Relaxed structures from a DFT study of As on Ga's site at the As core of the 90° Shockley partial in GaAs (F-43m)

They can include metastable forms and reference structures, such as a clean host or a free molecule. Learned potentials proposed many of the starting structures, and made any amorphous part.

The host alone in the dipole's cell (288 As and 288 Ga atoms), relaxed in r2SCAN:
576
Lattice="19.6274 -19.6999 0.0151 21.968 19.6999 -0.0305 0 0 16.0337" pbc="T T T"
Ga 22.723 -15.997 0.01
As 15.68 -13.529 0.01
As 22.623 -13.54 0.007
Ga 18.003 -12.708 0.011
As 10.981 -10.249 0.021
As 17.97 -10.248 0.008
Ga 20.291 -9.434 0.006
As 20.325 -6.975 0.006
As 27.201 -6.992 -0.001
Ga 22.642 -6.153 0.002
Ga 29.504 -6.203 0.018
Ga 8.596 -6.114 0.017
Ga 15.705 -6.138 0
As 8.503 -3.658 0.017
As 22.765 -3.692 0.001
As 29.561 -3.745 0.012
Ga 3.809 -2.865 0.014
Ga 18.192 -2.867 0
Ga 25.084 -2.863 -0.007
As 18.536 -0.423 0
Ga 1.103 0.416 0.021
As 35.445 2.828 0.003
As 21.143 2.871 -0.004
As 14.36 2.999 -0.01
Ga 16.642 3.749 -0.001
Ga 23.472 3.709 -0.007
Ga 37.757 3.713 -0.013
As 30.602 6.108 0.03
As 16.711 6.184 0.005
As 23.582 6.163 -0.003
Ga 19.003 6.99 -0.002
Ga 25.911 6.978 0.002
Ga 32.939 6.962 -0.001
As 12.133 9.408 -0.014
As 19.023 9.437 0.002
As 25.947 9.439 -0.002
Ga 14.428 10.202 0.025
Ga 21.319 10.265 -0.007
Ga 28.272 10.263 0.01
As 21.279 12.72 -0.01
As 28.246 12.727 -0.006
Ga 16.686 13.462 -0.01
Ga 23.582 13.544 -0.013
As 23.471 15.999 -0.022
Ga 18.847 16.799 -0.021
As 3.445 -0.415 0.077
Ga 7.908 0.397 0.057
Ga 30.586 3.622 0.085
As 14.403 12.642 0.068
Ga 31.871 -3.017 0.215
Ga 13.889 0.617 0.269
As 32.428 -0.627 0.724
Ga 11.645 0.607 1.302
As 34.721 -0.616 1.741
Ga 12.18 -6.047 1.943
As 12.242 -3.566 1.851
As 28.791 -0.475 1.948
Ga 24.328 0.427 1.932
As 10.97 2.929 1.894
Ga 8.704 7.008 1.944
As 16.981 -16.815 2.011
Ga 19.287 -15.984 2.015
As 19.171 -13.532 2.012
As 26.045 -13.508 1.988
Ga 14.473 -12.741 2.016
Ga 21.477 -12.715 2.009
As 14.467 -10.259 2.009
As 21.44 -10.26 2.007
As 28.305 -10.26 1.988
Ga 30.615 -9.512 2.001
Ga 9.818 -9.385 2.03
Ga 16.803 -9.431 2.014
Ga 23.742 -9.434 2.006
As 30.605 -7.083 2.007
As 16.842 -6.963 2.019
As 23.77 -6.982 2.005
As 9.829 -6.894 2.016
Ga 19.179 -6.151 2.012
Ga 26.074 -6.175 2.001
As 5.024 -3.669 2.026
As 19.307 -3.691 2.016
As 26.167 -3.718 1.998
Ga 35.104 -3.036 2.007
Ga 21.644 -2.857 2.001
Ga 28.47 -2.933 2.013
Ga 14.686 -2.808 1.978
As 21.974 -0.409 1.984
Ga 17.502 0.411 2.031
Ga 39.27 0.432 1.971
As 4.237 2.871 1.999
As 17.717 2.868 2.003
As 24.637 2.874 1.987
Ga 34.155 3.577 2.008
Ga 20.02 3.698 2.003
Ga 27.009 3.672 1.997
Ga 6.492 3.751 1.96
Ga 13.212 3.818 1.968
As 27.089 6.141 2
As 34.101 6.077 1.995
As 13.27 6.236 2.001
As 20.128 6.154 2.002
Ga 29.436 6.947 2.04
Ga 15.574 6.982 2.009
Ga 22.435 6.988 2.002
As 15.58 9.418 2.025
As 22.471 9.446 2.001
As 29.463 9.434 2.014
Ga 17.869 10.239 2.007
Ga 24.786 10.273 2.001
As 17.83 12.687 2.006
As 24.76 12.733 1.995
Ga 20.115 13.523 1.996
Ga 27.079 13.571 2.001
As 20.003 15.977 1.983
Ga 22.283 16.816 1.98
As 21.955 19.273 1.985
Ga 32.889 -6.305 2.115
Ga 7.345 -2.791 2.063
As 15.212 -0.399 2.059
Ga 4.646 0.423 2.065
As 31.708 2.774 2.138
As 32.853 -3.873 2.239
As 7.03 -0.338 2.202
Ga 31.034 0.398 2.453
As 11.756 -0.361 3.632
Ga 11.193 -2.749 3.912
As 38.073 -0.429 3.913
Ga 27.646 0.407 3.903
Ga 35.691 0.417 3.879
Ga 9.858 3.799 3.923
As 9.846 6.231 3.941
As 20.439 -16.824 4.017
Ga 22.732 -15.995 4.021
As 15.677 -13.541 4.015
As 22.619 -13.545 4.014
Ga 18.001 -12.717 4.014
Ga 24.91 -12.724 4.007
As 10.982 -10.259 4.026
As 17.972 -10.258 4.013
As 24.865 -10.277 4.007
Ga 27.16 -9.481 3.997
Ga 13.306 -9.384 4.005
Ga 20.292 -9.441 4.011
As 20.329 -6.983 4.01
As 27.158 -7.046 4.005
As 13.325 -6.896 3.983
Ga 29.467 -6.336 4.011
Ga 22.641 -6.154 4.007
Ga 15.682 -6.107 4.02
Ga 8.674 -5.998 4.027
As 29.46 -3.92 4.001
As 36.235 -3.769 4.031
As 22.761 -3.698 4.003
As 15.78 -3.641 4.029
As 8.7 -3.492 4.03
Ga 3.783 -2.877 4.018
Ga 25.075 -2.875 3.998
Ga 18.162 -2.848 4.017
As 3.441 -0.422 4.017
As 25.348 -0.422 3.973
Ga 1.125 0.421 3.994
Ga 14.055 0.395 4.046
Ga 20.874 0.421 4.022
As 28.149 2.83 4.024
As 14.286 2.869 3.956
As 21.156 2.872 4.003
As 35.415 2.859 3.996
As 7.574 2.997 3.989
Ga 16.58 3.682 4.001
Ga 23.486 3.704 3.995
Ga 37.754 3.701 3.978
As 16.681 6.137 4.011
As 23.596 6.166 4
Ga 32.941 6.948 4.008
Ga 12.136 7.014 4.002
Ga 18.98 6.96 4.005
Ga 25.926 6.99 4.001
As 12.128 9.441 4.009
As 19.01 9.413 4.006
As 25.97 9.459 4.001
Ga 14.437 10.192 4.037
Ga 21.307 10.25 4.005
Ga 28.301 10.304 4.01
As 21.27 12.706 4
As 28.306 12.788 3.999
Ga 16.686 13.48 4.018
Ga 23.571 13.533 3.996
As 23.454 15.987 3.986
Ga 18.849 16.818 3.98
As 18.526 -0.405 4.075
Ga 30.569 3.614 4.132
As 30.597 6.1 4.073
As 14.421 12.621 4.078
Ga 31.668 -3.044 4.242
Ga 8.069 0.607 4.288
As 31.154 -0.639 4.771
Ga 10.308 0.598 5.326
As 28.851 -0.623 5.762
As 34.775 -0.48 5.927
Ga 39.248 0.42 5.928
As 10.94 2.921 5.905
As 16.959 -16.824 6.016
Ga 19.272 -15.996 6.02
As 19.161 -13.541 6.022
As 26.044 -13.506 6.025
Ga 14.509 -12.699 6.019
Ga 21.47 -12.724 6.02
As 21.432 -10.268 6.018
As 28.308 -10.262 6.001
As 14.486 -10.232 6.006
Ga 30.609 -9.486 6.029
Ga 9.818 -9.39 6.03
Ga 16.818 -9.422 6.015
Ga 23.733 -9.445 6.01
As 30.602 -7.056 6.038
As 16.856 -6.963 6.01
As 23.755 -6.995 6.013
As 9.828 -6.899 6.028
Ga 19.189 -6.151 6.013
Ga 26.06 -6.205 6.011
Ga 12.176 -6.05 6.007
As 26.127 -3.758 6.011
As 4.998 -3.699 6.014
As 19.318 -3.696 6.008
As 12.229 -3.563 6.005
Ga 28.425 -3.027 5.985
Ga 21.653 -2.864 6.009
Ga 35.077 -2.944 6.018
Ga 7.305 -2.81 6.013
As 21.989 -0.417 6.017
Ga 24.307 0.439 5.997
As 4.233 2.876 6.013
As 17.696 2.864 6.011
As 24.621 2.884 6.008
Ga 13.231 3.71 5.969
Ga 20.013 3.687 6.004
Ga 26.976 3.701 6.001
Ga 34.235 3.693 6.038
Ga 6.498 3.754 6.018
As 20.123 6.146 6.009
As 13.256 6.16 5.99
As 27.078 6.161 6.013
As 34.155 6.155 6.011
Ga 8.709 6.998 5.962
Ga 15.554 6.956 6.017
Ga 22.433 6.976 6.004
Ga 29.421 6.976 6.049
As 15.573 9.398 6.038
As 22.468 9.435 6.006
As 29.457 9.452 6.022
Ga 17.867 10.219 6.011
Ga 24.783 10.258 6.004
As 17.838 12.666 6.01
As 24.75 12.717 5.999
Ga 20.115 13.529 6.002
Ga 27.066 13.548 5.997
As 20.004 15.987 5.989
Ga 22.286 16.826 5.989
As 21.973 19.286 5.964
Ga 32.897 -6.293 6.092
Ga 14.642 -2.78 6.056
As 6.749 -0.401 6.094
Ga 4.468 0.413 6.055
Ga 17.326 0.419 6.071
As 32.866 -3.858 6.172
As 14.933 -0.331 6.197
As 31.908 2.826 6.152
Ga 32.549 0.443 6.46
As 10.198 -0.388 7.636
Ga 10.815 -2.774 7.912
As 25.508 -0.421 7.938
Ga 27.899 0.419 7.897
Ga 35.928 0.392 7.882
Ga 9.873 3.768 7.925
As 20.43 -16.825 8.027
Ga 22.723 -15.997 8.027
As 15.68 -13.529 8.027
As 22.623 -13.54 8.024
Ga 18.003 -12.708 8.028
Ga 24.906 -12.681 8.016
As 10.981 -10.249 8.038
As 17.97 -10.248 8.025
As 24.878 -10.237 8.016
Ga 13.315 -9.413 8.014
Ga 20.291 -9.434 8.022
Ga 27.183 -9.44 8.005
As 20.325 -6.975 8.023
As 27.201 -6.992 8.016
As 13.356 -6.941 7.99
Ga 22.642 -6.153 8.019
Ga 29.504 -6.203 8.035
Ga 8.596 -6.114 8.034
Ga 15.705 -6.138 8.017
As 36.226 -3.795 8.004
As 8.503 -3.658 8.033
As 15.833 -3.682 8.011
As 22.765 -3.692 8.017
As 29.561 -3.745 8.029
Ga 3.809 -2.865 8.031
Ga 18.192 -2.867 8.017
Ga 25.084 -2.863 8.01
As 18.536 -0.423 8.017
As 38.224 -0.436 7.965
Ga 1.103 0.416 8.038
Ga 20.855 0.422 8
As 35.445 2.828 8.02
As 7.629 2.878 7.998
As 21.143 2.871 8.012
As 28.186 2.858 7.983
As 14.36 2.999 8.007
Ga 16.642 3.749 8.016
Ga 23.472 3.709 8.01
Ga 37.757 3.713 8.004
As 30.602 6.108 8.047
As 9.841 6.202 7.961
As 16.711 6.184 8.022
As 23.582 6.163 8.014
Ga 12.138 6.976 7.992
Ga 19.003 6.99 8.014
Ga 25.911 6.978 8.018
Ga 32.939 6.962 8.016
As 12.133 9.408 8.003
As 19.023 9.437 8.019
As 25.947 9.439 8.015
Ga 14.428 10.202 8.042
Ga 21.319 10.264 8.01
Ga 28.272 10.263 8.027
As 21.279 12.72 8.007
As 28.246 12.727 8.011
Ga 16.686 13.462 8.007
Ga 23.582 13.544 8.004
As 23.471 15.999 7.994
Ga 18.847 16.799 7.996
As 3.445 -0.415 8.094
Ga 7.907 0.397 8.074
Ga 30.586 3.622 8.102
As 14.403 12.642 8.085
Ga 31.871 -3.017 8.232
Ga 13.889 0.617 8.285
As 32.428 -0.627 8.741
Ga 11.644 0.607 9.319
As 34.721 -0.616 9.758
As 12.242 -3.566 9.868
Ga 24.328 0.427 9.949
As 10.97 2.929 9.911
As 16.981 -16.815 10.028
Ga 19.287 -15.984 10.032
As 19.171 -13.532 10.029
As 26.045 -13.508 10.005
Ga 14.473 -12.741 10.033
Ga 21.477 -12.715 10.026
As 14.467 -10.259 10.026
As 21.44 -10.26 10.024
As 28.305 -10.26 10.005
Ga 30.615 -9.512 10.017
Ga 9.818 -9.385 10.046
Ga 16.803 -9.431 10.031
Ga 23.742 -9.434 10.023
As 30.605 -7.083 10.024
As 16.842 -6.963 10.035
As 23.77 -6.982 10.022
As 9.829 -6.894 10.033
Ga 19.179 -6.151 10.028
Ga 26.074 -6.176 10.017
Ga 12.18 -6.047 9.96
As 5.024 -3.669 10.043
As 19.307 -3.691 10.033
As 26.167 -3.718 10.014
Ga 35.104 -3.036 10.024
Ga 21.644 -2.857 10.018
Ga 28.47 -2.933 10.029
Ga 14.686 -2.808 9.995
As 28.791 -0.475 9.965
As 21.974 -0.409 10.001
Ga 17.502 0.411 10.048
Ga 39.27 0.432 9.988
As 4.237 2.871 10.015
As 17.717 2.868 10.02
As 24.637 2.874 10.004
Ga 34.155 3.577 10.025
Ga 20.019 3.698 10.02
Ga 27.009 3.672 10.014
Ga 6.492 3.751 9.976
Ga 13.212 3.817 9.985
As 27.089 6.141 10.017
As 34.101 6.077 10.011
As 13.27 6.236 10.018
As 20.128 6.154 10.019
Ga 8.704 7.008 9.961
Ga 15.574 6.982 10.026
Ga 22.435 6.988 10.019
As 15.58 9.418 10.042
As 22.471 9.446 10.017
As 29.463 9.434 10.031
Ga 17.869 10.239 10.024
Ga 24.786 10.273 10.018
As 17.83 12.687 10.023
As 24.76 12.733 10.012
Ga 20.115 13.523 10.012
Ga 27.079 13.571 10.018
As 20.003 15.977 10
Ga 22.283 16.816 9.997
As 21.955 19.273 10.002
Ga 32.889 -6.305 10.131
Ga 7.345 -2.791 10.08
As 15.212 -0.398 10.076
Ga 4.646 0.423 10.082
Ga 29.436 6.947 10.057
As 7.03 -0.338 10.219
As 31.708 2.774 10.154
As 32.853 -3.873 10.256
Ga 31.034 0.398 10.47
As 11.756 -0.361 11.649
Ga 11.193 -2.749 11.929
As 38.073 -0.429 11.93
Ga 27.646 0.407 11.92
Ga 35.691 0.416 11.896
Ga 9.858 3.799 11.94
As 20.439 -16.824 12.034
Ga 22.732 -15.995 12.038
As 15.677 -13.541 12.032
As 22.619 -13.545 12.031
Ga 18.001 -12.717 12.031
Ga 24.91 -12.724 12.024
As 10.982 -10.259 12.043
As 17.972 -10.258 12.03
As 24.865 -10.277 12.024
Ga 27.16 -9.481 12.014
Ga 13.306 -9.384 12.022
Ga 20.292 -9.441 12.028
As 20.329 -6.983 12.027
As 27.158 -7.046 12.022
As 13.325 -6.896 12
Ga 29.467 -6.336 12.028
Ga 22.641 -6.154 12.024
Ga 15.682 -6.107 12.037
Ga 8.674 -5.999 12.044
As 29.46 -3.92 12.017
As 36.235 -3.769 12.048
As 22.761 -3.698 12.019
As 15.78 -3.641 12.046
As 8.7 -3.492 12.047
Ga 3.783 -2.877 12.035
Ga 25.075 -2.875 12.015
Ga 18.162 -2.848 12.034
As 3.441 -0.422 12.034
As 25.348 -0.422 11.99
Ga 1.125 0.421 12.011
Ga 20.874 0.421 12.039
As 28.149 2.83 12.041
As 14.286 2.869 11.973
As 21.156 2.872 12.02
As 35.415 2.859 12.012
As 7.574 2.997 12.006
Ga 16.58 3.682 12.018
Ga 23.486 3.704 12.012
Ga 37.754 3.701 11.995
As 16.681 6.137 12.028
As 9.846 6.23 11.958
As 23.596 6.166 12.017
Ga 32.941 6.948 12.025
Ga 12.136 7.014 12.019
Ga 18.98 6.96 12.022
Ga 25.926 6.99 12.018
As 12.128 9.441 12.026
As 19.01 9.413 12.023
As 25.97 9.459 12.017
Ga 21.307 10.25 12.021
Ga 28.301 10.304 12.027
As 21.27 12.706 12.016
As 28.306 12.788 12.016
Ga 16.686 13.48 12.035
Ga 23.571 13.533 12.013
As 23.454 15.987 12.003
Ga 18.849 16.818 11.997
As 18.526 -0.405 12.092
Ga 14.055 0.395 12.063
Ga 30.57 3.614 12.149
As 30.597 6.1 12.09
Ga 14.437 10.191 12.054
As 14.421 12.621 12.095
Ga 31.668 -3.045 12.259
Ga 8.069 0.607 12.305
As 31.154 -0.639 12.787
Ga 10.308 0.598 13.343
As 28.851 -0.623 13.779
As 34.775 -0.48 13.944
Ga 39.248 0.42 13.945
As 10.94 2.921 13.922
As 16.959 -16.824 14.033
Ga 19.272 -15.996 14.037
As 19.161 -13.541 14.038
As 26.044 -13.505 14.042
Ga 14.509 -12.699 14.036
Ga 21.47 -12.724 14.037
As 21.432 -10.268 14.035
As 28.308 -10.262 14.018
As 14.486 -10.232 14.023
Ga 30.609 -9.487 14.046
Ga 9.818 -9.39 14.047
Ga 16.818 -9.422 14.032
Ga 23.733 -9.445 14.027
As 16.856 -6.963 14.026
As 23.755 -6.995 14.03
As 9.828 -6.899 14.045
Ga 19.189 -6.151 14.03
Ga 26.06 -6.205 14.027
Ga 12.176 -6.05 14.024
As 26.127 -3.758 14.027
As 4.998 -3.699 14.031
As 19.318 -3.696 14.025
As 12.229 -3.563 14.022
Ga 28.425 -3.027 14.002
Ga 21.654 -2.864 14.026
Ga 35.077 -2.944 14.034
Ga 7.305 -2.81 14.03
As 21.989 -0.417 14.034
Ga 24.307 0.439 14.014
As 4.233 2.876 14.03
As 17.696 2.864 14.028
As 24.621 2.884 14.025
Ga 13.231 3.71 13.986
Ga 20.013 3.687 14.021
Ga 26.976 3.701 14.018
Ga 6.498 3.754 14.035
As 20.123 6.146 14.025
As 13.256 6.16 14.007
As 27.078 6.161 14.03
As 34.155 6.155 14.028
Ga 8.709 6.998 13.979
Ga 15.554 6.956 14.034
Ga 22.433 6.976 14.021
As 22.468 9.434 14.023
As 29.457 9.452 14.039
Ga 17.867 10.219 14.028
Ga 24.783 10.258 14.021
As 17.838 12.666 14.026
As 24.75 12.717 14.016
Ga 20.115 13.528 14.018
Ga 27.066 13.548 14.014
As 20.004 15.987 14.005
Ga 22.286 16.826 14.006
As 21.973 19.286 13.981
As 30.602 -7.056 14.055
Ga 32.897 -6.293 14.109
Ga 14.642 -2.78 14.073
As 6.749 -0.401 14.111
Ga 4.468 0.413 14.071
Ga 17.326 0.419 14.088
Ga 34.234 3.693 14.055
Ga 29.421 6.976 14.065
As 15.573 9.398 14.055
As 32.866 -3.859 14.189
As 14.933 -0.331 14.214
As 31.908 2.826 14.169
Ga 32.55 0.443 14.477
As 10.198 -0.387 15.653
Ga 10.815 -2.774 15.929
Ga 27.899 0.419 15.914
Ga 35.928 0.392 15.899
Ga 9.873 3.768 15.942
As 20.43 -16.825 16.043
Ga 24.906 -12.681 16.033
As 24.878 -10.237 16.033
Ga 13.315 -9.413 16.031
Ga 27.183 -9.44 16.022
As 13.356 -6.94 16.007
As 36.226 -3.795 16.021
As 15.833 -3.682 16.028
As 25.507 -0.421 15.955
As 38.224 -0.436 15.982
Ga 20.855 0.422 16.017
As 7.629 2.878 16.015
As 28.186 2.858 15.999
As 9.841 6.202 15.978
Ga 12.138 6.976 16.009
